Relaxed point defects in Ti2GaC (P63/mmc)

Each is one defect in a periodic cell, named by the atoms that it adds and removes. Nearby atoms may have rearranged, and its site needn't be the most stable one. Unless it was free, the lattice is the bulk crystal's, which may come from another functional.

One interstitial He atom (C6Ga6HeTi12), relaxed in r2SCAN with the lattice free:
25
Lattice="4.625 2.6702 0 4.6249 8.0106 0 0 0 13.4246" pbc="T T T"
Ti 3.083 3.552 1.114
Ti 4.625 6.223 1.114
Ti 6.167 8.893 1.153
Ga 4.001 4.803 3.366
Ga 6.166 6.392 3.366
He 6.166 8.893 3.366
Ga 8.332 10.144 3.366
Ti 3.083 3.552 5.619
Ti 4.625 6.223 5.619
Ti 6.167 8.893 5.579
C 1.542 2.646 6.755
C 4.639 8.011 6.755
C 7.694 8.011 6.755
Ti 4.624 4.443 7.884
Ti 6.167 7.112 7.884
Ti 7.709 9.784 7.884
Ga 3.082 3.553 10.079
Ga 4.624 6.224 10.079
Ga 6.166 8.894 10.079
Ti 4.624 4.443 12.274
Ti 6.167 7.112 12.274
Ti 7.709 9.784 12.274
C 1.542 2.646 13.402
C 4.639 8.011 13.402
C 7.694 8.011 13.402
